Relaxed surfaces of MgZrBi (P4/nmm)

Miller indices refer to the conventional cell with roughly a = 4.2 Å, c = 7.7 Å. A slab's termination, or an adsorbate's site, needn't be the most stable one. Unless it was free, the lattice is the bulk crystal's, which may come from another functional.

A (111) slab (6 Bi, 6 Mg and 6 Zr atoms), relaxed in r2SCAN with the first 6 atoms held:
18
Lattice="5.939 0 0 2.9695 8.6712 0 0 0 21.7422" pbc="T T F"
Bi 5.939 8.362 10.29
Zr 5.939 0.087 10.434
Mg 4.454 5.62 10.871
Mg 7.424 5.62 10.871
Zr 2.969 2.483 11.308
Bi 5.939 2.879 11.452
Bi 5.74 0.712 7.257
Zr 2.732 1.049 7.864
Mg 7.169 6.722 8.026
Mg 4.303 6.732 8.108
Bi 2.812 3.947 8.34
Zr 5.756 3.42 8.661
Zr 6.122 7.821 13.081
Bi 3.127 7.294 13.402
Mg 1.636 4.509 13.635
Mg 4.709 4.519 13.717
Zr 6.176 1.521 13.878
Bi 3.169 1.858 14.485

A (111) slab with CO added as an adsorbate (6 Bi, 1 C, 6 Mg, 1 O and 6 Zr atoms), relaxed in r2SCAN with the first 10 atoms held:
20
Lattice="5.939 0 0 2.9695 8.6712 0 0 0 21.7422" pbc="T T F"
Bi 5.74 0.712 6.007
Zr 2.732 1.049 6.614
Mg 7.169 6.722 6.776
Mg 4.303 6.732 6.858
Bi 2.812 3.947 7.09
Zr 5.756 3.42 7.411
Bi 5.939 8.362 9.04
Zr 5.939 0.087 9.184
Mg 4.454 5.62 9.621
Mg 7.424 5.62 9.621
Zr 3.034 2.527 10.01
Bi 5.974 2.905 10.217
Bi 2.762 7.209 11.887
Zr 5.715 8.076 12.039
Mg 1.604 4.437 12.442
Mg 4.691 4.764 12.468
Zr 6.266 1.381 12.693
Bi 3.333 2.208 13.206
C 4.628 8.52 13.798
O 0.849 0.322 14.604

A (111) slab with CO added as an adsorbate (6 Bi, 1 C, 6 Mg, 1 O and 6 Zr atoms), relaxed in r2SCAN with the first 10 atoms held:
20
Lattice="5.939 0 0 2.9695 8.6712 0 0 0 21.7422" pbc="T T F"
Bi 5.74 0.712 6.007
Zr 2.732 1.049 6.614
Mg 7.169 6.722 6.776
Mg 4.303 6.732 6.858
Bi 2.812 3.947 7.09
Zr 5.756 3.42 7.411
Bi 5.939 8.362 9.04
Zr 5.939 0.087 9.184
Mg 4.454 5.62 9.621
Mg 7.424 5.62 9.621
Zr 3.119 2.54 9.995
Bi 6.092 2.908 10.171
Zr 6.316 7.917 11.828
Bi 3.309 7.418 12.247
Mg 1.928 4.601 12.327
Mg 4.98 4.651 12.441
Zr 6.36 1.705 12.727
Bi 3.351 1.951 13.19
C 6.307 2.768 14.666
O 6.291 3.249 15.715

A (111) slab (6 Bi, 6 Mg and 6 Zr atoms), relaxed in r2SCAN with the first 10 atoms held:
18
Lattice="5.939 0 0 2.9695 8.6712 0 0 0 21.7422" pbc="T T F"
Bi 5.74 0.712 6.007
Zr 2.732 1.049 6.614
Mg 7.169 6.722 6.776
Mg 4.303 6.732 6.858
Bi 2.812 3.947 7.09
Zr 5.756 3.42 7.411
Bi 5.939 8.362 9.04
Zr 5.939 0.087 9.184
Mg 4.454 5.62 9.621
Mg 7.424 5.62 9.621
Zr 3.094 2.547 9.963
Bi 6.056 2.915 10.147
Zr 6.202 7.814 11.817
Bi 3.203 7.304 12.155
Mg 1.758 4.503 12.362
Mg 4.833 4.533 12.437
Zr 6.264 1.533 12.569
Bi 3.26 1.876 13.165
